Relaxed crystal structures

Al12Si (Im-3), relaxed in r2SCAN:
{"group": "Im-3", "cell": {"a": 7.553}, "sites": [["Al", "24g", 0, 0.1865, 0.3074], ["Si", "2a", 0, 0, 0]]}

WPt12 (Im-3), relaxed in r2SCAN:
{"group": "Im-3", "cell": {"a": 7.437}, "sites": [["W", "2a", 0, 0, 0], ["Pt", "24g", 0, 0.1854, 0.3068]]}

Pt (Im-3), relaxed in r2SCAN:
{"group": "Im-3", "cell": {"a": 7.431}, "sites": [["Pt", "2a", 0, 0, 0], ["Pt", "24g", 0, 0.1815, 0.3165]]}

MoAl12 (Im-3), relaxed in PBEsol:
{"group": "Im-3", "cell": {"a": 7.534}, "sites": [["Mo", "2a", 0, 0, 0], ["Al", "24g", 0, 0.1854, 0.3086]]}

VAl12 (Im-3), relaxed in r2SCAN:
{"group": "Im-3", "cell": {"a": 7.524}, "sites": [["V", "2a", 0, 0, 0], ["Al", "24g", 0, 0.1863, 0.3066]]}

MoGa12 (Im-3m), relaxed in r2SCAN:
{"group": "Im-3m", "cell": {"a": 7.723}, "sites": [["Mo", "2a", 0, 0, 0], ["Ga", "24h", 0, 0.2523, 0.2523]]}

RuGa12 (Im-3m), relaxed in r2SCAN:
{"group": "Im-3m", "cell": {"a": 7.651}, "sites": [["Ru", "2a", 0, 0, 0], ["Ga", "24h", 0, 0.2547, 0.2547]]}

Tl12As (Im-3), relaxed in r2SCAN:
{"group": "Im-3", "cell": {"a": 9.222}, "sites": [["Tl", "24g", 0, 0.1785, 0.3097], ["As", "2a", 0, 0, 0]]}

Hg12Ga (Im-3), relaxed in r2SCAN:
{"group": "Im-3", "cell": {"a": 8.77}, "sites": [["Hg", "24g", 0, 0.1785, 0.3203], ["Ga", "2a", 0, 0, 0]]}

Cs12Rb (Im-3), relaxed in r2SCAN:
{"group": "Im-3", "cell": {"a": 14.728}, "sites": [["Cs", "24g", 0, 0.1777, 0.3159], ["Rb", "2a", 0, 0, 0]]}
